Relaxed structures from a DFT study of CoCp(CO)2 adsorbed on amorphous HfO2 with 6.7 OH per nm²

They can include metastable forms and reference structures, such as a clean host or a free molecule. Learned potentials proposed many of the starting structures, and made any amorphous part.

A slab (C7CoH19Hf28O65), relaxed in r2SCAN+rVV10 with the first 49 atoms held:
120
Lattice="11.0452 0 0 -0.3012 10.8186 0 0 0 34" pbc="T T F"
H 3.936 6.808 5
O 4.146 7.473 5.655
H 0.503 1.544 6.021
H 2.618 3.776 6.006
O 1.034 0.885 6.479
O 1.971 3.436 6.627
H 6.892 8.544 6.691
O 1.544 9.102 6.869
O 9.528 8.735 7.066
Hf 3.057 7.979 7.209
H 4.377 10.627 7.22
O 2.018 6.307 7.3
O 4.565 9.685 7.311
O 6.901 8.257 7.61
Hf -0.088 9.996 7.559
O 10.165 4.413 7.75
Hf 2.333 1.742 7.914
O 4.261 1.958 7.916
Hf 1.026 4.792 7.981
H 6.879 6.044 7.958
O 9.872 0.572 8.287
O 6.962 5.309 8.578
O 7.571 2.533 8.751
Hf 8.725 8.243 8.782
O 1.72 0.124 8.932
Hf 5.617 9.168 9.042
O 1.548 3.061 9.13
Hf 8.717 4.309 9.109
O 3.958 7.954 9.117
Hf 5.618 2.347 9.356
O 9.403 6.454 9.389
O 10.53 9.066 9.431
O 5.564 0.263 9.567
Hf 8.797 1.012 9.78
O 7.66 9.826 9.836
O 0.983 5.385 9.872
O 5.046 4.194 9.951
O 6.887 7.56 9.973
O 9.74 2.813 10.215
Hf 6.206 5.764 10.69
O 1.466 8.172 10.661
Hf 0.733 10.249 10.7
Hf -0.152 6.857 10.828
Hf 0.517 3.438 10.92
O 7.726 4.499 10.956
O 4.279 2.079 11.061
O 6.846 1.814 11.203
Hf 3.387 7.977 11.179
O 5.192 9.052 11.168
O 9.955 0.165 11.261
O 0.983 1.474 11.334
O 4.175 6.114 11.334
O 2.796 10.178 11.545
Hf 5.159 0.301 11.634
O 10.291 5.046 11.59
Hf 7.376 8.7 11.749
Hf 4.028 3.997 11.779
O 9.398 8.093 11.787
O 2.089 3.888 12.162
O 6.734 6.886 12.468
O 6.691 10.461 12.507
Hf 7.487 3.125 12.607
O 5.783 4.247 12.607
O 0.45 9.9 12.722
O 0.386 6.878 12.917
Hf 10.783 1.063 12.981
O -0.072 3.158 13.179
O 3.01 8.116 13.242
O 8.857 1.722 13.273
O 4.426 0.151 13.523
Hf 10.228 5.148 13.575
Hf 10.15 8.588 13.733
Hf 2.247 10.089 13.748
O 8.284 4.698 13.805
H 5.799 4.864 13.917
O 7.935 8.756 13.851
O 3.208 5.225 14.021
O 1.565 1.219 14.062
O 6.566 1.875 14.1
Hf 7.91 0.133 14.167
O 3.886 2.866 14.229
Hf 1.846 3.318 14.158
Hf 7.426 6.679 14.374
Hf 1.925 6.803 14.375
O 9.632 10.508 14.375
O 9.465 6.836 14.622
O 0.753 5.051 14.805
O 5.883 5.31 14.837
O 0.982 8.631 14.867
Hf 4.91 1.355 15.063
O 3.1 10.707 15.707
O 6.18 10.697 15.688
Hf 4.185 4.7 15.8
O 10.605 2.528 16.036
O 6.685 7.602 15.997
H 6.057 9.775 15.974
O 2.381 3.573 16.231
O 2.948 6.475 16.176
H 2.787 0.002 16.436
O 5.043 2.836 16.575
H 1.684 4.099 16.639
H 6.101 7.081 16.573
C 10.124 1.754 16.744
H -0.038 9.723 16.678
H 8.433 8.869 16.776
H 3.155 6.937 16.992
H 5.674 2.845 17.301
O 4.924 5.574 17.478
C 8.981 9.394 17.546
C 10.33 9.836 17.516
Co 9.411 0.652 17.838
H 5.602 5.159 18.013
C 8.117 1.708 18.181
O 7.257 2.442 18.431
C 8.45 9.774 18.804
C 10.65 10.43 18.789
H 0.855 0.044 19.064
H 7.433 9.617 19.128
C 9.491 10.396 19.582
H 9.384 10.795 20.579

A slab (C7CoH19Hf28O65), relaxed in r2SCAN+rVV10 with the first 49 atoms held:
120
Lattice="11.0452 0 0 -0.3012 10.8186 0 0 0 34" pbc="T T F"
H 3.936 6.808 5
O 4.146 7.473 5.655
H 0.503 1.544 6.021
H 2.618 3.776 6.006
O 1.034 0.885 6.479
O 1.971 3.436 6.627
H 6.892 8.544 6.691
O 1.544 9.102 6.869
O 9.528 8.735 7.066
Hf 3.057 7.979 7.209
H 4.377 10.627 7.22
O 2.018 6.307 7.3
O 4.565 9.685 7.311
O 6.901 8.257 7.61
Hf -0.088 9.996 7.559
O 10.165 4.413 7.75
Hf 2.333 1.742 7.914
O 4.261 1.958 7.916
Hf 1.026 4.792 7.981
H 6.879 6.044 7.958
O 9.872 0.572 8.287
O 6.962 5.309 8.578
O 7.571 2.533 8.751
Hf 8.725 8.243 8.782
O 1.72 0.124 8.932
Hf 5.617 9.168 9.042
O 1.548 3.061 9.13
Hf 8.717 4.309 9.109
O 3.958 7.954 9.117
Hf 5.618 2.347 9.356
O 9.403 6.454 9.389
O 10.53 9.066 9.431
O 5.564 0.263 9.567
Hf 8.797 1.012 9.78
O 7.66 9.826 9.836
O 0.983 5.385 9.872
O 5.046 4.194 9.951
O 6.887 7.56 9.973
O 9.74 2.813 10.215
Hf 6.206 5.764 10.69
O 1.466 8.172 10.661
Hf 0.733 10.249 10.7
Hf -0.152 6.857 10.828
Hf 0.517 3.438 10.92
O 7.726 4.499 10.956
O 4.279 2.079 11.061
O 6.846 1.814 11.203
Hf 3.387 7.977 11.179
O 5.192 9.052 11.168
O 9.975 0.159 11.246
O 0.988 1.483 11.342
O 4.171 6.114 11.329
O 2.795 10.174 11.549
Hf 5.168 0.302 11.638
O 10.293 5.037 11.588
Hf 4.025 3.998 11.769
O 9.404 8.089 11.799
Hf 7.38 8.703 11.757
O 2.082 3.89 12.162
O 6.734 6.889 12.47
O 6.691 10.46 12.523
Hf 7.48 3.128 12.604
O 5.776 4.259 12.593
O 0.45 9.901 12.728
O 0.393 6.866 12.919
Hf 10.787 1.061 12.981
O 8.856 1.718 13.21
O -0.076 3.155 13.23
O 3.017 8.111 13.247
O 4.42 0.155 13.523
Hf 10.225 5.148 13.569
O 8.285 4.697 13.805
Hf 10.153 8.594 13.754
Hf 2.246 10.085 13.754
H 5.788 4.877 13.898
O 7.943 8.758 13.856
O 3.195 5.215 14.022
O 1.569 1.229 14.07
O 6.556 1.884 14.086
Hf 7.925 0.163 14.177
O 3.901 2.87 14.247
Hf 1.862 3.321 14.155
Hf 7.427 6.685 14.377
Hf 1.927 6.808 14.376
O 9.634 10.52 14.379
O 9.469 6.829 14.633
O 0.737 5.048 14.827
O 5.874 5.312 14.822
O 0.988 8.619 14.865
Hf 4.919 1.334 15.07
O 3.105 10.685 15.703
O 6.194 10.697 15.692
Hf 4.191 4.678 15.792
O 6.684 7.588 16.006
H 6.082 9.773 15.978
O 8.732 1.868 16.154
O 2.342 3.594 16.244
O 2.939 6.44 16.193
H 2.497 10.749 16.444
H 6.059 7.077 16.548
O 4.986 2.794 16.6
H 1.68 4.212 16.575
H 10.514 5.297 16.643
C 8.692 2.714 16.94
H 3.153 6.928 16.991
H 8.315 6.646 17.431
H 5.159 2.752 17.544
O 4.984 5.527 17.457
C 10.055 5.245 17.62
H 5.799 5.148 17.803
C 8.897 5.957 18.029
Co 8.614 3.875 18.198
H 0.364 3.824 18.721
C 10.545 4.471 18.731
C 7.243 3.112 18.866
O 6.312 2.586 19.307
C 8.631 5.572 19.368
C 9.667 4.671 19.81
H 7.798 5.906 19.968
H 9.729 4.21 20.783

A slab (C7CoH19Hf28O65), relaxed in r2SCAN+rVV10 with the first 49 atoms held:
120
Lattice="11.0452 0 0 -0.3012 10.8186 0 0 0 34" pbc="T T F"
H 3.936 6.808 5
O 4.146 7.473 5.655
H 0.503 1.544 6.021
H 2.618 3.776 6.006
O 1.034 0.885 6.479
O 1.971 3.436 6.627
H 6.892 8.544 6.691
O 1.544 9.102 6.869
O 9.528 8.735 7.066
Hf 3.057 7.979 7.209
H 4.377 10.627 7.22
O 2.018 6.307 7.3
O 4.565 9.685 7.311
O 6.901 8.257 7.61
Hf -0.088 9.996 7.559
O 10.165 4.413 7.75
Hf 2.333 1.742 7.914
O 4.261 1.958 7.916
Hf 1.026 4.792 7.981
H 6.879 6.044 7.958
O 9.872 0.572 8.287
O 6.962 5.309 8.578
O 7.571 2.533 8.751
Hf 8.725 8.243 8.782
O 1.72 0.124 8.932
Hf 5.617 9.168 9.042
O 1.548 3.061 9.13
Hf 8.717 4.309 9.109
O 3.958 7.954 9.117
Hf 5.618 2.347 9.356
O 9.403 6.454 9.389
O 10.53 9.066 9.431
O 5.564 0.263 9.567
Hf 8.797 1.012 9.78
O 7.66 9.826 9.836
O 0.983 5.385 9.872
O 5.046 4.194 9.951
O 6.887 7.56 9.973
O 9.74 2.813 10.215
Hf 6.206 5.764 10.69
O 1.466 8.172 10.661
Hf 0.733 10.249 10.7
Hf -0.152 6.857 10.828
Hf 0.517 3.438 10.92
O 7.726 4.499 10.956
O 4.279 2.079 11.061
O 6.846 1.814 11.203
Hf 3.387 7.977 11.179
O 5.192 9.052 11.168
O 9.955 0.165 11.261
O 0.983 1.474 11.333
O 4.175 6.114 11.334
O 2.796 10.177 11.544
Hf 5.158 0.301 11.634
O 10.291 5.046 11.59
Hf 7.376 8.701 11.749
Hf 4.028 3.997 11.779
O 9.397 8.093 11.787
O 2.088 3.888 12.163
O 6.734 6.886 12.467
O 6.691 10.462 12.508
Hf 7.487 3.125 12.607
O 5.783 4.246 12.607
O 0.45 9.899 12.722
O 0.386 6.878 12.917
Hf 10.783 1.063 12.981
O -0.073 3.158 13.18
O 3.009 8.116 13.242
O 8.857 1.721 13.274
O 4.424 0.153 13.522
Hf 10.227 5.148 13.575
Hf 10.15 8.588 13.733
Hf 2.246 10.089 13.748
O 8.284 4.697 13.805
H 5.799 4.859 13.917
O 7.935 8.756 13.851
O 3.208 5.226 14.022
O 1.564 1.219 14.062
O 6.567 1.875 14.102
Hf 7.91 0.133 14.168
O 3.885 2.866 14.23
Hf 1.845 3.318 14.158
Hf 7.423 6.677 14.372
Hf 1.925 6.803 14.375
O 9.632 10.508 14.374
O 9.462 6.836 14.622
O 0.753 5.051 14.806
O 5.883 5.305 14.837
O 0.982 8.631 14.868
Hf 4.91 1.355 15.063
O 3.099 10.707 15.707
O 6.173 10.69 15.684
Hf 4.184 4.699 15.8
O 10.603 2.523 16.04
O 6.672 7.604 15.988
H 6.048 9.766 15.963
O 2.379 3.574 16.231
O 2.946 6.474 16.178
H 2.785 0.004 16.436
O 5.038 2.834 16.577
H 1.682 4.101 16.637
H 6.092 7.081 16.566
C 10.108 1.747 16.736
H 8.46 8.88 16.662
H -0.018 9.75 16.708
H 3.151 6.936 16.994
H 5.666 2.846 17.305
O 4.926 5.574 17.476
C 8.965 9.391 17.469
C 10.313 9.841 17.517
Co 9.374 0.644 17.815
H 5.606 5.161 18.012
C 8.099 1.718 18.171
O 7.254 2.465 18.43
C 8.368 9.736 18.704
C 10.566 10.402 18.818
H 7.337 9.565 18.971
H 0.754 0.013 19.153
C 9.366 10.346 19.548
H 9.204 10.722 20.546

A slab (C7CoH19Hf28O65), relaxed in r2SCAN+rVV10 with the first 49 atoms held:
120
Lattice="11.0452 0 0 -0.3012 10.8186 0 0 0 34" pbc="T T F"
H 3.936 6.808 5
O 4.146 7.473 5.655
H 0.503 1.544 6.021
H 2.618 3.776 6.006
O 1.034 0.885 6.479
O 1.971 3.436 6.627
H 6.892 8.544 6.691
O 1.544 9.102 6.869
O 9.528 8.735 7.066
Hf 3.057 7.979 7.209
H 4.377 10.627 7.22
O 2.018 6.307 7.3
O 4.565 9.685 7.311
O 6.901 8.257 7.61
Hf -0.088 9.996 7.559
O 10.165 4.413 7.75
Hf 2.333 1.742 7.914
O 4.261 1.958 7.916
Hf 1.026 4.792 7.981
H 6.879 6.044 7.958
O 9.872 0.572 8.287
O 6.962 5.309 8.578
O 7.571 2.533 8.751
Hf 8.725 8.243 8.782
O 1.72 0.124 8.932
Hf 5.617 9.168 9.042
O 1.548 3.061 9.13
Hf 8.717 4.309 9.109
O 3.958 7.954 9.117
Hf 5.618 2.347 9.356
O 9.403 6.454 9.389
O 10.53 9.066 9.431
O 5.564 0.263 9.567
Hf 8.797 1.012 9.78
O 7.66 9.826 9.836
O 0.983 5.385 9.872
O 5.046 4.194 9.951
O 6.887 7.56 9.973
O 9.74 2.813 10.215
Hf 6.206 5.764 10.69
O 1.466 8.172 10.661
Hf 0.733 10.249 10.7
Hf -0.152 6.857 10.828
Hf 0.517 3.438 10.92
O 7.726 4.499 10.956
O 4.279 2.079 11.061
O 6.846 1.814 11.203
Hf 3.387 7.977 11.179
O 5.192 9.052 11.168
O 9.956 0.165 11.265
O 0.981 1.478 11.34
O 4.171 6.112 11.328
O 2.796 10.18 11.549
Hf 5.148 0.298 11.636
O 10.3 5.038 11.598
Hf 7.383 8.694 11.745
Hf 4.025 4.004 11.772
O 9.408 8.09 11.795
O 2.087 3.871 12.163
O 6.728 6.888 12.465
O 6.69 10.457 12.487
Hf 7.482 3.128 12.593
O 5.777 4.242 12.606
O 0.452 9.906 12.73
O 0.397 6.87 12.919
Hf 10.793 1.064 12.991
O -0.068 3.154 13.232
O 3.024 8.114 13.239
O 8.862 1.728 13.265
O 4.437 0.153 13.532
Hf 10.241 5.152 13.585
O 8.286 4.707 13.789
Hf 10.166 8.593 13.756
O 7.943 8.76 13.84
Hf 2.254 10.088 13.764
H 5.799 4.873 13.915
O 3.216 5.196 14.012
Hf 7.911 0.125 14.139
O 1.566 1.222 14.08
O 6.572 1.867 14.09
Hf 1.869 3.329 14.169
O 3.897 2.848 14.28
Hf 7.436 6.69 14.377
Hf 1.947 6.798 14.375
O 9.63 10.521 14.406
O 9.477 6.834 14.626
O 0.769 5.049 14.821
O 5.89 5.316 14.833
O 0.999 8.622 14.86
Hf 4.936 1.342 15.09
H 8.765 3.01 15.387
O 3.128 10.687 15.71
O 6.259 10.723 15.717
Hf 4.214 4.68 15.812
O 6.741 7.567 16.024
H 6.17 9.822 16.074
O 2.988 6.482 16.151
C 9.33 3.108 16.299
O 2.403 3.557 16.25
H 2.548 10.715 16.475
H 10.281 1.1 16.551
O 5.155 2.841 16.582
H 6.163 7.067 16.621
H 1.724 4.066 16.71
C 10.126 2.103 16.925
H 8.864 5.19 16.966
H 3.199 6.923 16.978
H 5.968 2.914 17.101
C 9.377 4.253 17.131
O 4.904 5.543 17.497
C 10.714 2.653 18.116
Co 8.613 2.667 18.205
C 10.246 3.973 18.246
H 5.392 5.11 18.2
C 7.989 1.103 18.563
O 7.571 0.063 18.813
H 0.325 2.133 18.795
C 7.413 3.467 19.125
H 10.469 4.654 19.053
O 6.603 4.017 19.735
